Relaxed point defects in Sr3AlSb3 (Cmce)

Each is one defect in a periodic cell, named by the atoms that it adds and removes. Nearby atoms may have rearranged, and its site needn't be the most stable one. Unless it was free, the lattice is the bulk crystal's, which may come from another functional.

One Sb vacancy (Al8Sb23Sr24, charge +3), relaxed in r2SCAN+rVV10:
55
Lattice="10.2093 -3.4529 0 0 -13.8114 0 0 -6.9057 -13.5254" pbc="T T T"
Al 1.75 -10.353 -13.504
Sb 0.021 -15.817 -12.08
Sb 0.012 -8.856 -12.117
Sb 3.3 -18.731 -11.97
Sb 6.934 -15.242 -11.857
Sb 6.951 -22.162 -11.849
Sr 6.642 -18.613 -11.777
Sr 3.583 -15.19 -11.754
Sb 3.263 -11.767 -11.77
Sr 6.646 -11.7 -11.757
Sr 3.637 -8.259 -11.837
Sr 0.017 -19.394 -11.592
Sr 10.198 -15.988 -11.567
Sr 10.116 -12.617 -8.863
Sr 10.151 -19.355 -8.785
Sr 3.524 -18.625 -8.737
Sr 6.592 -15.181 -8.52
Sr 3.614 -11.769 -8.48
Sr 6.634 -8.236 -8.531
Sb 3.249 -15.323 -8.388
Sb 6.959 -11.799 -8.385
Sb 3.316 -8.32 -8.375
Sb 6.834 -18.714 -8.346
Sb 10.198 -15.809 -8.225
Sb 0.011 -5.347 -8.184
Al 1.547 -7.074 -7.018
Al 8.444 -17.249 -6.78
Al 1.711 -13.828 -6.795
Al 8.445 -10.338 -6.747
Sb 0.004 -15.315 -5.328
Sb 0.069 -8.287 -5.254
Sb 6.926 -15.834 -5.094
Sb 3.25 -12.386 -5.115
Sb 6.879 -8.885 -5.105
Sr 3.637 -15.695 -5.005
Sr 6.609 -12.449 -4.974
Sr 3.542 -9.15 -5.016
Sr 6.861 -5.532 -4.945
Sr 10.186 -15.126 -4.768
Sr 10.067 -8.219 -4.743
Sr 0.035 -1.287 -1.987
Sr 10.2 -11.646 -1.924
Sr 3.6 -12.485 -1.765
Sr 6.66 -15.904 -1.742
Sb 6.939 -12.351 -1.661
Sr 6.609 -9.01 -1.723
Sb 3.292 -8.865 -1.706
Sb 6.964 -5.441 -1.659
Sb 3.305 -2.119 -1.727
Sb 0.006 -11.808 -1.471
Sr 3.693 -5.573 -1.455
Sb 0.045 -4.917 -1.452
Al 1.764 -10.341 -0.055
Al 8.454 -13.807 -0.006
Al 8.467 -6.911 -0.005

One Sb vacancy (Al8Sb23Sr24, charge -1), relaxed in r2SCAN+rVV10:
55
Lattice="10.2093 -3.4529 0 0 -13.8114 0 0 -6.9057 -13.5254" pbc="T T T"
Al 8.453 -20.713 -13.51
Al 1.751 -17.267 -13.507
Al 8.452 -13.81 -13.512
Al 1.764 -10.372 -13.515
Sb 10.205 -19.292 -12.013
Sb 0.012 -8.93 -12.021
Sb 6.927 -15.301 -11.873
Sb 3.265 -11.864 -11.88
Sb 6.956 -22.18 -11.825
Sb 3.243 -18.741 -11.826
Sr 6.61 -18.638 -11.762
Sr 3.592 -15.199 -11.758
Sr 6.599 -11.739 -11.76
Sr 3.594 -8.292 -11.755
Sr 10.205 -15.986 -11.555
Sr 10.201 -22.903 -11.47
Sr 0.016 -16.071 -8.669
Sr 10.174 -12.576 -8.668
Sr 6.633 -15.16 -8.51
Sb 6.896 -11.83 -8.479
Sr 3.589 -11.712 -8.524
Sb 3.209 -8.369 -8.468
Sr 6.474 -8.292 -8.465
Sb 6.985 -18.76 -8.409
Sr 3.688 -18.652 -8.449
Sb 3.278 -15.327 -8.405
Sb 0.021 -12.411 -8.223
Al 8.567 -10.116 -7.016
Al 1.611 -6.653 -6.979
Al 8.462 -17.286 -6.727
Al 1.797 -13.84 -6.735
Sb 10.193 -11.741 -5.394
Sb 0.025 -15.341 -5.314
Sb 6.986 -15.767 -5.098
Sb 3.303 -12.347 -5.112
Sr 6.699 -12.319 -5.084
Sr 3.518 -8.883 -5.071
Sb 6.867 -8.891 -5.094
Sb 3.337 -5.431 -5.067
Sr 3.638 -15.94 -4.975
Sr 6.618 -5.574 -4.969
Sr 0.033 -11.593 -4.813
Sr 10.203 -8.292 -4.85
Sr 0.001 -8.208 -2.024
Sr 0.007 -1.32 -1.985
Sr 6.632 -15.883 -1.752
Sr 3.603 -12.424 -1.764
Sr 6.612 -8.96 -1.79
Sr 3.595 -5.53 -1.776
Sb 6.943 -12.34 -1.651
Sb 3.262 -8.901 -1.652
Sb 6.947 -5.414 -1.617
Sb 3.291 -1.964 -1.619
Sb 10.204 -8.355 -1.474
Sb 10.207 -15.287 -1.433

One Sr vacancy (Al8Sb24Sr23, charge -2), relaxed in r2SCAN+rVV10:
55
Lattice="10.2093 -3.4529 0 0 -13.8114 0 0 -6.9057 -13.5254" pbc="T T T"
Al 8.538 -20.838 -13.388
Al 1.653 -17.376 -13.394
Sb 10.2 -19.133 -12.11
Sb 0.005 -8.863 -12.122
Sb 6.788 -22.119 -11.875
Sb 3.347 -18.671 -11.862
Sb 6.929 -15.25 -11.869
Sb 3.307 -11.823 -11.892
Sr 6.65 -18.642 -11.807
Sr 3.578 -15.21 -11.81
Sr 6.705 -11.625 -11.776
Sr 3.45 -8.162 -11.776
Sr 0.009 -12.459 -11.553
Sr 10.205 -19.499 -8.828
Sr 10.203 -12.411 -8.829
Sr 3.553 -18.663 -8.566
Sr 6.649 -8.288 -8.565
Sr 6.617 -15.168 -8.533
Sr 3.583 -11.721 -8.541
Sb 6.926 -18.726 -8.427
Sb 3.264 -15.286 -8.433
Sb 6.917 -11.823 -8.397
Sb 3.286 -8.382 -8.389
Sb 10.207 -8.941 -8.264
Sb 0.005 -12.316 -8.225
Al 8.462 -17.275 -6.791
Al 1.75 -13.822 -6.788
Al 8.472 -10.346 -6.758
Al 1.732 -6.904 -6.764
Sb -0.001 -15.286 -5.326
Sb 10.203 -11.841 -5.302
Sb 6.937 -15.821 -5.117
Sb 3.285 -12.374 -5.111
Sb 6.926 -8.907 -5.093
Sb 3.287 -5.461 -5.105
Sr 3.59 -15.912 -5.013
Sr 6.641 -12.445 -4.977
Sr 3.573 -9.004 -4.98
Sr 6.628 -5.548 -5.006
Sr 0.003 -11.664 -4.8
Sr 0.002 -4.762 -4.805
Sr 0.004 -8.259 -1.956
Sr -0.001 -1.253 -1.952
Sr 6.619 -15.847 -1.721
Sr 3.606 -12.412 -1.706
Sr 6.613 -9.018 -1.728
Sr 3.586 -5.571 -1.743
Sb 6.932 -5.431 -1.662
Sb 3.264 -1.994 -1.686
Sb 6.978 -12.385 -1.634
Sb 3.254 -8.938 -1.625
Sb 10.204 -15.249 -1.507
Sb 10.204 -8.375 -1.495
Al 8.473 -6.899 -0.006
Al 1.742 -3.458 -0.008

One Sr vacancy (Al8Sb24Sr23, charge -1, atomic moments summing to 0.4 μB), relaxed in r2SCAN+rVV10:
55
Lattice="10.2093 -3.4529 0 0 -13.8114 0 0 -6.9057 -13.5254" pbc="T T T"
Al 8.534 -20.82 -13.427
Al 1.655 -17.364 -13.402
Sb 10.193 -19.151 -12.101
Sb 10.2 -12.311 -12.121
Sb 6.789 -22.113 -11.893
Sb 6.93 -15.249 -11.88
Sb 3.304 -11.814 -11.884
Sb 3.329 -18.688 -11.847
Sr 6.684 -18.619 -11.786
Sr 3.576 -15.191 -11.791
Sr 6.69 -11.659 -11.784
Sr 3.41 -8.191 -11.739
Sr 0.018 -12.459 -11.55
Sr 0.001 -16.048 -8.806
Sr 10.203 -12.422 -8.821
Sr 3.566 -18.653 -8.526
Sr 6.617 -15.167 -8.532
Sr 3.579 -11.722 -8.529
Sr 6.632 -8.279 -8.531
Sb 6.93 -18.727 -8.425
Sb 3.269 -15.286 -8.428
Sb 6.913 -11.812 -8.414
Sb 3.291 -8.376 -8.384
Sb 10.205 -8.949 -8.287
Sb 0.006 -12.322 -8.23
Al 8.468 -17.276 -6.794
Al 1.75 -13.826 -6.785
Al 8.468 -10.347 -6.768
Al 1.732 -6.905 -6.766
Sb 0.001 -15.287 -5.323
Sb 10.203 -11.835 -5.309
Sb 6.942 -15.818 -5.13
Sb 3.284 -12.377 -5.108
Sb 6.928 -8.916 -5.086
Sb 3.284 -5.461 -5.099
Sr 3.593 -15.912 -5.009
Sr 6.637 -12.447 -4.989
Sr 3.572 -9.005 -4.977
Sr 6.628 -5.549 -5.012
Sr 0.006 -11.659 -4.819
Sr 0.002 -4.762 -4.815
Sr 10.208 -11.702 -1.971
Sr 10.208 -4.711 -1.964
Sr 6.652 -15.861 -1.776
Sr 3.594 -12.419 -1.723
Sr 6.611 -9.017 -1.734
Sr 3.588 -5.569 -1.741
Sb 6.934 -5.429 -1.669
Sb 6.964 -12.384 -1.625
Sb 3.258 -8.939 -1.603
Sb 3.295 -1.989 -1.639
Sb 10.207 -15.241 -1.517
Sb 0.003 -4.913 -1.501
Al 8.471 -6.903 -0.028
Al 1.739 -3.459 0.001

One interstitial Sb atom (Al8Sb25Sr24, charge -1), loosely relaxed in r2SCAN+rVV10:
57
Lattice="10.2093 -3.4529 0 0 -13.8114 0 0 -6.9057 -13.5254" pbc="T T T"
Al 1.767 -17.189 -13.474
Sb 0.623 -15.163 -12.257
Sb 10.192 -12.438 -12.084
Sb 6.6 -8.739 -12.008
Sr 6.366 -18.481 -11.863
Sb 6.976 -15.277 -11.851
Sb 3.291 -11.822 -11.885
Sb 3.132 -18.772 -11.82
Sr 6.579 -11.906 -11.755
Sr 3.437 -8.313 -11.754
Sr 3.724 -15.157 -11.694
Sr 10.153 -23.079 -11.605
Sr 0.01 -12.297 -11.42
Sb 8.801 -20.307 -11.241
Sr 0.084 -15.849 -8.724
Sr 0.01 -9.025 -8.7
Sr 6.68 -8.19 -8.656
Sr 3.536 -18.618 -8.49
Sr 6.65 -15.157 -8.469
Sr 3.608 -11.703 -8.523
Sb 6.946 -11.803 -8.418
Sb 3.294 -8.358 -8.397
Sb 6.809 -18.612 -8.306
Sb 3.341 -15.248 -8.34
Sb 0.051 -5.44 -8.227
Sb 0.016 -12.298 -8.133
Al 8.461 -10.323 -6.784
Al 8.435 -17.246 -6.721
Al 1.793 -13.782 -6.72
Al 1.759 -6.914 -6.73
Sb 0.006 -15.249 -5.295
Sb 10.19 -11.822 -5.295
Sb 6.932 -8.875 -5.157
Sb 6.96 -15.762 -5.055
Sb 3.3 -12.338 -5.076
Sb 3.257 -5.459 -5.055
Sr 3.608 -15.916 -5
Sr 6.633 -12.425 -5.008
Sr 3.601 -9.003 -5.013
Sr 6.588 -5.542 -5.016
Sr 10.205 -8.181 -4.825
Sr 0.011 -11.645 -4.736
Sr 10.182 -11.69 -1.972
Sr 10.158 -4.728 -1.983
Sr 6.463 -16.057 -1.808
Sr 6.641 -9.021 -1.812
Sr 3.536 -12.447 -1.732
Sb 6.873 -12.359 -1.662
Sb 3.353 -8.982 -1.702
Sr 3.542 -5.658 -1.721
Sb 6.894 -5.521 -1.679
Sb 3.198 -1.983 -1.69
Sb 10.196 -8.344 -1.539
Sb 10.164 -15.213 -1.397
Al 8.139 -14.035 -0.067
Al 8.45 -6.958 -0.059
Al 1.754 -3.505 -0.057

One interstitial Sb atom (Al8Sb25Sr24, charge +2, atomic moments summing to 0.4 μB), loosely relaxed in r2SCAN+rVV10:
57
Lattice="10.2093 -3.4529 0 0 -13.8114 0 0 -6.9057 -13.5254" pbc="T T T"
Al 8.5 -20.708 -13.472
Al 1.762 -17.262 -13.516
Al 8.5 -13.832 -13.501
Sb 0.063 -15.847 -12.01
Sb 0.046 -8.929 -12.044
Sb 6.963 -15.273 -11.857
Sb 3.303 -11.874 -11.921
Sb 3.291 -18.728 -11.821
Sr 3.647 -15.168 -11.783
Sr 6.648 -11.766 -11.764
Sb 7.001 -8.417 -11.814
Sr 6.806 -18.55 -11.583
Sr 0.038 -19.483 -11.518
Sr 0.045 -12.527 -11.54
Sr 3.512 -8.548 -11.477
Sr 10.195 -19.456 -8.69
Sr 10.206 -12.516 -8.693
Sr 3.608 -11.733 -8.595
Sb 3.27 -15.308 -8.476
Sr 6.624 -15.149 -8.499
Sr 6.619 -8.267 -8.452
Sr 3.608 -18.651 -8.414
Sb 6.948 -11.783 -8.44
Sb 6.922 -18.737 -8.339
Sb 10.17 -15.807 -8.251
Sb 3.28 -8.35 -8.305
Sb 0.016 -5.452 -8.202
Al 1.728 -13.829 -6.867
Al 8.453 -17.264 -6.739
Al 8.46 -10.352 -6.746
Al 1.721 -6.892 -6.691
Sb 3.317 -12.322 -5.368
Sb 0.032 -15.241 -5.286
Sb 10.177 -11.824 -5.263
Sr 3.599 -15.878 -5.073
Sb 6.932 -15.803 -5.087
Sr 6.622 -12.449 -5.051
Sb 6.943 -8.922 -5.067
Sb 3.271 -5.435 -5.051
Sr 3.624 -8.954 -5.025
Sr 6.624 -5.553 -4.974
Sr 10.19 -15.097 -4.883
Sr 10.198 -8.175 -4.772
Sr 3.162 -12.132 -2.288
Sr 0.076 -8.183 -1.966
Sr 10.186 -4.76 -1.965
Sr 6.722 -15.994 -1.788
Sb 3.253 -15.766 -1.681
Sr 6.61 -8.918 -1.741
Sr 3.618 -5.542 -1.746
Sb 6.975 -12.255 -1.606
Sb 3.277 -8.866 -1.641
Sb 6.957 -5.462 -1.623
Sb 10.183 -15.248 -1.472
Sb 0.026 -4.913 -1.461
Sb 4.804 -13.545 -0.139
Al 1.765 -3.468 -0.007

One interstitial Sr atom (Al8Sb24Sr25, charge +2), relaxed in r2SCAN+rVV10:
57
Lattice="10.2093 -3.4529 0 0 -13.8114 0 0 -6.9057 -13.5254" pbc="T T T"
Sr 4.993 -20.689 -13.513
Al 1.772 -17.262 -13.48
Al 8.501 -13.813 -13.517
Sb 10.206 -19.265 -12.061
Sb 0.029 -8.893 -12.06
Sb 6.948 -15.197 -11.851
Sb 3.29 -11.854 -11.911
Sb 3.291 -18.709 -11.791
Sr 6.626 -11.744 -11.783
Sb 6.99 -8.408 -11.8
Sr 3.616 -15.178 -11.748
Sr 6.855 -18.416 -11.57
Sr 0.038 -19.427 -11.515
Sr 0.048 -12.49 -11.547
Sr 3.278 -8.572 -11.337
Sr 10.204 -19.444 -8.717
Sr 10.168 -12.514 -8.674
Sr 3.597 -11.759 -8.554
Sr 6.617 -15.132 -8.503
Sb 6.926 -11.764 -8.451
Sb 6.915 -18.731 -8.359
Sr 3.584 -18.64 -8.447
Sb 3.265 -15.285 -8.445
Sr 6.595 -8.253 -8.441
Sb 10.181 -15.808 -8.255
Sb 3.263 -8.395 -8.234
Sb 0.004 -5.45 -8.199
Al 8.457 -17.268 -6.768
Al 1.725 -13.821 -6.83
Al 8.44 -10.34 -6.747
Al 1.709 -6.891 -6.684
Sb 0.012 -15.245 -5.298
Sb 3.286 -12.314 -5.286
Sb 10.161 -11.82 -5.277
Sb 6.926 -15.797 -5.155
Sr 3.589 -15.892 -5.064
Sr 6.611 -12.447 -5.072
Sb 6.931 -8.912 -5.065
Sb 3.265 -5.435 -5.066
Sr 3.605 -8.95 -4.977
Sr 6.618 -5.562 -5.009
Sr 10.186 -15.092 -4.869
Sr 10.189 -8.175 -4.777
Sr 3.263 -12.148 -2.189
Sr 0.054 -8.169 -1.987
Sr 0.035 -1.318 -1.987
Sr 6.84 -16.082 -1.928
Sr 3.619 -5.534 -1.765
Sb 3.315 -15.798 -1.718
Sb 6.991 -12.271 -1.722
Sr 6.622 -8.946 -1.737
Sb 6.972 -5.491 -1.656
Sb 3.279 -8.865 -1.615
Sb 10.203 -15.251 -1.459
Sb 0.032 -4.895 -1.456
Al 8.446 -13.787 -0.001
Al 1.785 -3.442 -0.033

One interstitial Sr atom (Al8Sb24Sr25, charge +1, atomic moments summing to 0.3 μB), relaxed in r2SCAN+rVV10:
57
Lattice="10.2093 -3.4529 0 0 -13.8114 0 0 -6.9057 -13.5254" pbc="T T T"
Sr 5.009 -20.706 -13.521
Al 8.455 -20.695 -13.513
Al 1.769 -17.265 -13.484
Al 8.501 -13.809 -13.514
Sb -0.001 -15.796 -12.057
Sb 0.02 -8.866 -12.052
Sb 3.295 -11.851 -11.908
Sb 3.324 -18.722 -11.804
Sr 3.605 -15.177 -11.759
Sb 6.939 -15.193 -11.847
Sr 6.633 -11.737 -11.788
Sb 7.001 -8.41 -11.794
Sr 6.829 -18.421 -11.578
Sr 0.045 -12.489 -11.566
Sr 0.056 -19.416 -11.549
Sr 3.268 -8.554 -11.357
Sr 10.2 -19.441 -8.72
Sr 10.159 -12.507 -8.688
Sr 3.586 -11.76 -8.559
Sr 3.586 -18.653 -8.468
Sr 6.613 -15.134 -8.512
Sr 6.589 -8.259 -8.455
Sb 6.918 -18.744 -8.354
Sb 3.261 -15.295 -8.443
Sb 6.91 -11.771 -8.435
Sb 10.186 -15.807 -8.261
Sb 3.257 -8.406 -8.232
Sb 0.001 -5.452 -8.21
Al 8.458 -17.263 -6.772
Al 1.726 -13.82 -6.824
Al 8.436 -10.337 -6.746
Al 1.707 -6.89 -6.687
Sb 0.008 -15.238 -5.285
Sb 3.287 -12.309 -5.279
Sb 10.16 -11.819 -5.272
Sb 6.921 -15.786 -5.172
Sr 3.59 -15.882 -5.052
Sr 6.607 -12.441 -5.056
Sb 6.927 -8.897 -5.071
Sb 3.264 -5.423 -5.077
Sr 3.599 -8.95 -4.965
Sr 6.617 -5.55 -4.998
Sr 10.186 -15.101 -4.847
Sr 10.189 -8.173 -4.77
Sr 3.247 -12.152 -2.15
Sr 0.059 -8.18 -1.971
Sr 0.046 -1.318 -1.952
Sr 6.854 -16.075 -1.93
Sr 3.621 -5.537 -1.764
Sb 3.344 -15.812 -1.722
Sb 7.004 -12.27 -1.722
Sr 6.628 -8.95 -1.73
Sb 6.961 -5.49 -1.662
Sb 3.295 -8.859 -1.621
Sb 10.191 -15.287 -1.469
Sb 0.026 -4.919 -1.451
Al 1.784 -3.44 -0.041

Sb in place of one Sr atom (Al8Sb25Sr23, charge -1), relaxed in r2SCAN+rVV10:
56
Lattice="10.2093 -3.4529 0 0 -13.8114 0 0 -6.9057 -13.5254" pbc="T T T"
Al 8.433 -20.68 -13.482
Al 8.507 -13.792 -13.465
Al 1.638 -17.326 -13.419
Sb 10.175 -19.19 -12.03
Sb 10.11 -12.295 -11.969
Sb 6.825 -22.098 -11.857
Sb 3.215 -18.8 -11.865
Sb 6.948 -15.296 -11.883
Sr 3.333 -8.499 -11.887
Sr 3.596 -15.182 -11.802
Sb 3.366 -11.889 -11.825
Sr 6.569 -18.615 -11.75
Sr 6.674 -11.687 -11.705
Sr 0.131 -12.342 -11.624
Sr 10.093 -22.909 -11.497
Sr 10.161 -19.347 -8.721
Sr 10.121 -12.477 -8.723
Sr 3.535 -18.614 -8.557
Sr 6.593 -15.136 -8.532
Sr 3.538 -11.687 -8.53
Sr 6.541 -8.215 -8.52
Sb 6.872 -18.679 -8.373
Sb 3.237 -15.249 -8.41
Sb 3.21 -8.332 -8.42
Sb 6.858 -11.766 -8.338
Sb 10.184 -15.778 -8.234
Sb 10.169 -8.822 -8.172
Al 1.701 -6.891 -6.758
Al 8.426 -17.214 -6.74
Al 1.72 -13.767 -6.748
Al 8.411 -10.302 -6.729
Sb 10.175 -11.779 -5.263
Sb 10.174 -18.647 -5.24
Sb 6.916 -15.738 -5.112
Sb 3.247 -12.299 -5.079
Sb 6.877 -8.828 -5.105
Sb 3.174 -5.288 -5.138
Sr 3.599 -15.8 -5.01
Sr 6.591 -12.393 -4.964
Sr 3.566 -8.948 -4.997
Sr 6.577 -5.471 -4.936
Sr 10.13 -8.133 -4.755
Sr 10.185 -15.092 -4.728
Sb 4.143 -6.312 -2.389
Sr 0.018 -8.137 -1.913
Sr 6.651 -15.836 -1.75
Sr 6.63 -8.92 -1.754
Sr 0.169 -1.426 -1.808
Sb 3.374 -15.816 -1.718
Sr 3.599 -12.518 -1.698
Sb 6.942 -12.283 -1.631
Sb 3.236 -9.041 -1.644
Sb 6.998 -5.312 -1.563
Sb 0.029 -4.873 -1.479
Sb 10.156 -15.316 -1.409
Al 2.697 -4.443 -0.835

Sb in place of one Sr atom (Al8Sb25Sr23, charge -3), relaxed in r2SCAN+rVV10:
56
Lattice="10.2093 -3.4529 0 0 -13.8114 0 0 -6.9057 -13.5254" pbc="T T T"
Al 8.44 -20.696 -13.483
Al 1.646 -17.385 -13.493
Al 8.61 -13.796 -13.469
Sb 10.196 -19.219 -12.058
Sr 3.653 -15.063 -12.075
Sb 6.811 -22.099 -11.854
Sb 3.208 -18.811 -11.864
Sb 6.997 -15.296 -11.897
Sb 10.16 -12.326 -11.91
Sr 3.338 -8.476 -11.872
Sr 6.56 -18.625 -11.752
Sr 6.668 -11.724 -11.758
Sb 3.355 -11.796 -11.692
Sr 0.171 -12.357 -11.6
Sr 10.093 -22.937 -11.526
Sr 10.138 -19.343 -8.741
Sr 10.092 -12.493 -8.701
Sr 3.5 -18.584 -8.563
Sb 3.213 -15.216 -8.499
Sr 6.557 -15.163 -8.55
Sr 3.516 -11.665 -8.476
Sr 6.496 -8.221 -8.521
Sb 6.841 -18.695 -8.365
Sb 6.817 -11.795 -8.357
Sb 3.159 -8.326 -8.437
Sb 10.132 -15.802 -8.211
Sb 10.024 -8.813 -8.242
Al 1.713 -13.791 -6.759
Al 1.633 -6.817 -6.839
Al 8.374 -17.261 -6.697
Al 8.351 -10.307 -6.745
Sb 10.119 -11.781 -5.298
Sb 10.163 -18.661 -5.228
Sb 3.086 -5.34 -5.24
Sb 6.863 -15.75 -5.115
Sb 3.211 -12.297 -5.081
Sb 6.841 -8.84 -5.088
Sr 3.532 -15.887 -5.04
Sr 6.555 -12.392 -4.976
Sr 3.503 -8.805 -4.962
Sr 10.122 -8.158 -4.761
Sr 6.358 -5.495 -4.79
Sr 10.166 -15.104 -4.71
Sr 0.027 -8.131 -1.933
Sr 6.663 -15.802 -1.762
Sb 3.11 -9.185 -1.751
Sr 0.273 -1.469 -1.788
Sb 3.429 -15.823 -1.713
Sr 3.61 -12.522 -1.708
Sr 6.597 -8.92 -1.714
Sb 4.615 -6.412 -1.734
Sb 6.96 -12.284 -1.638
Sb 7.241 -5.173 -1.564
Sb 0.154 -4.892 -1.463
Sb 10.088 -15.428 -1.392
Al 2.867 -4.491 -0.791

Sb in place of one Sr atom (Al8Sb25Sr23, charge -2, atomic moments summing to 0.4 μB), relaxed in r2SCAN+rVV10:
56
Lattice="10.2093 -3.4529 0 0 -13.8114 0 0 -6.9057 -13.5254" pbc="T T T"
Al 8.433 -20.692 -13.483
Al 1.65 -17.37 -13.47
Al 8.559 -13.814 -13.445
Sb 10.188 -19.219 -12.043
Sb 6.812 -22.101 -11.854
Sb 6.958 -15.302 -11.884
Sr 3.593 -15.184 -11.857
Sb 10.132 -12.312 -11.937
Sr 3.333 -8.493 -11.878
Sb 3.211 -18.815 -11.849
Sr 6.56 -18.627 -11.751
Sb 3.382 -11.876 -11.786
Sr 6.691 -11.699 -11.696
Sr 0.16 -12.366 -11.616
Sr 10.096 -22.92 -11.514
Sr 10.143 -19.359 -8.73
Sr 10.1 -12.489 -8.712
Sr 3.51 -18.628 -8.546
Sr 6.567 -15.155 -8.53
Sr 3.521 -11.694 -8.511
Sr 6.516 -8.224 -8.518
Sb 6.855 -18.687 -8.375
Sb 3.22 -15.257 -8.429
Sb 3.179 -8.354 -8.428
Sb 6.83 -11.79 -8.332
Sb 10.162 -15.798 -8.225
Sb 10.073 -8.825 -8.218
Al 1.657 -6.868 -6.807
Al 8.404 -17.238 -6.727
Al 1.712 -13.79 -6.741
Al 8.377 -10.308 -6.731
Sb 10.144 -11.791 -5.279
Sb 10.161 -18.666 -5.23
Sb 3.141 -5.367 -5.181
Sb 6.888 -15.748 -5.115
Sb 3.226 -12.305 -5.079
Sb 6.864 -8.835 -5.089
Sr 3.562 -15.873 -5.011
Sr 6.569 -12.393 -4.96
Sr 3.534 -8.889 -4.966
Sr 6.498 -5.48 -4.911
Sr 10.142 -8.165 -4.764
Sr 10.17 -15.106 -4.715
Sb 4.438 -6.203 -2.22
Sr 0.035 -8.14 -1.917
Sr 6.639 -15.815 -1.753
Sr 0.204 -1.445 -1.792
Sb 3.383 -15.787 -1.706
Sr 3.602 -12.492 -1.698
Sr 6.584 -8.896 -1.732
Sb 6.955 -12.273 -1.629
Sb 3.197 -9.063 -1.646
Sb 7.114 -5.251 -1.534
Sb 0.093 -4.884 -1.47
Sb 10.107 -15.378 -1.403
Al 2.785 -4.444 -0.823

Sr in place of one Sb atom (Al8Sb23Sr25, charge +1, atomic moments summing to 0.5 μB), loosely relaxed in r2SCAN+rVV10:
56
Lattice="10.2093 -3.4529 0 0 -13.8114 0 0 -6.9057 -13.5254" pbc="T T T"
Al 1.734 -10.405 -13.473
Al 8.463 -13.854 -13.443
Sb 3.255 -18.798 -12.164
Sb 10.189 -19.302 -12.053
Sb 0.01 -8.953 -11.992
Sb 6.909 -22.182 -11.851
Sb 3.272 -11.902 -11.862
Sb 6.906 -15.34 -11.833
Sr 3.558 -15.242 -11.759
Sr 3.6 -8.337 -11.764
Sr 10.143 -22.913 -11.65
Sr 6.589 -18.678 -11.745
Sr 6.625 -11.744 -11.692
Sr 10.193 -16.016 -11.544
Sr 3.174 -18.809 -9.086
Sr 10.083 -19.45 -8.689
Sr 0.038 -9.054 -8.683
Sr 6.576 -15.185 -8.519
Sr 3.599 -11.684 -8.545
Sb 3.288 -8.358 -8.461
Sr 6.602 -8.331 -8.489
Sb 6.92 -11.878 -8.357
Sb 6.711 -18.806 -8.271
Sb 3.253 -15.513 -8.269
Sb 10.109 -8.922 -8.325
Sb 10.097 -15.858 -8.228
Al 1.71 -13.809 -6.853
Al 8.482 -10.399 -6.752
Al 1.887 -6.73 -6.776
Al 8.337 -17.318 -6.711
Sr 4.34 -18.184 -6.046
Sb 0.057 -15.339 -5.276
Sb 0.091 -8.356 -5.327
Sb 3.206 -12.148 -5.212
Sb 6.732 -15.911 -5.056
Sb 6.979 -8.976 -5.053
Sr 6.606 -12.432 -4.99
Sr 3.588 -8.875 -5.038
Sr 0.176 -4.838 -4.852
Sr 10.113 -15.129 -4.848
Sr 3.4 -15.288 -4.657
Sr 7.192 -5.768 -4.664
Sr 10.15 -11.632 -2.016
Sr 0.015 -1.316 -1.882
Sr 3.568 -12.357 -1.849
Sr 6.593 -15.924 -1.695
Sr 6.581 -8.998 -1.703
Sb 3.238 -8.832 -1.69
Sr 3.655 -5.507 -1.733
Sb 6.893 -12.346 -1.647
Sb 10.129 -15.259 -1.532
Sb 10.208 -8.338 -1.487
Sb 6.941 -5.44 -1.478
Sb 3.284 -1.973 -1.517
Al 1.678 -10.33 -0.11
Al 8.411 -13.811 -0.011

Sr in place of one Sb atom (Al8Sb23Sr25, charge +3), loosely relaxed in r2SCAN+rVV10:
56
Lattice="10.2093 -3.4529 0 0 -13.8114 0 0 -6.9057 -13.5254" pbc="T T T"
Al 8.424 -13.865 -13.471
Al 1.682 -10.417 -13.454
Sb 3.247 -18.797 -12.19
Sb 10.179 -19.301 -12.068
Sb 10.17 -12.407 -12.009
Sb 6.897 -22.18 -11.841
Sr 6.579 -18.674 -11.781
Sb 6.87 -15.327 -11.85
Sb 3.221 -11.876 -11.793
Sr 3.59 -8.337 -11.803
Sr 3.53 -15.252 -11.742
Sr 6.609 -11.745 -11.696
Sr 10.133 -22.913 -11.639
Sr 10.147 -16.027 -11.549
Sr 3.195 -18.844 -9.13
Sr 10.105 -19.45 -8.736
Sr 0.065 -9.045 -8.687
Sr 6.607 -15.149 -8.553
Sr 3.637 -11.649 -8.521
Sr 6.62 -8.338 -8.498
Sb 6.954 -11.86 -8.362
Sb 3.303 -8.316 -8.425
Sb 6.755 -18.812 -8.278
Sb 10.19 -8.908 -8.256
Sb 10.095 -15.86 -8.236
Sb 3.256 -15.526 -8.231
Al 1.71 -13.785 -6.869
Al 8.503 -10.393 -6.757
Al 8.352 -17.303 -6.73
Al 1.921 -6.723 -6.701
Sr 4.46 -18.053 -6.167
Sb 0.066 -15.26 -5.284
Sb 0.108 -8.321 -5.311
Sb 3.19 -12.149 -5.226
Sb 6.769 -15.93 -5.045
Sr 6.619 -12.41 -4.991
Sb 6.978 -8.977 -5.048
Sr 3.586 -8.936 -5.03
Sr 10.121 -15.083 -4.816
Sr 0.095 -4.852 -4.792
Sr 3.477 -15.202 -4.69
Sr 7.276 -5.803 -4.689
Sr 10.124 -11.641 -1.999
Sr 3.548 -12.385 -1.851
Sr 10.206 -4.751 -1.864
Sr 6.583 -15.929 -1.678
Sb 6.871 -12.392 -1.668
Sr 6.568 -9.056 -1.686
Sb 3.232 -8.85 -1.705
Sb 3.245 -2.115 -1.627
Sb 10.122 -15.271 -1.522
Sb 10.185 -8.36 -1.473
Sr 3.617 -5.578 -1.529
Sb 6.9 -5.444 -1.532
Al 1.66 -10.332 -0.119
Al 8.402 -13.824 -0.01
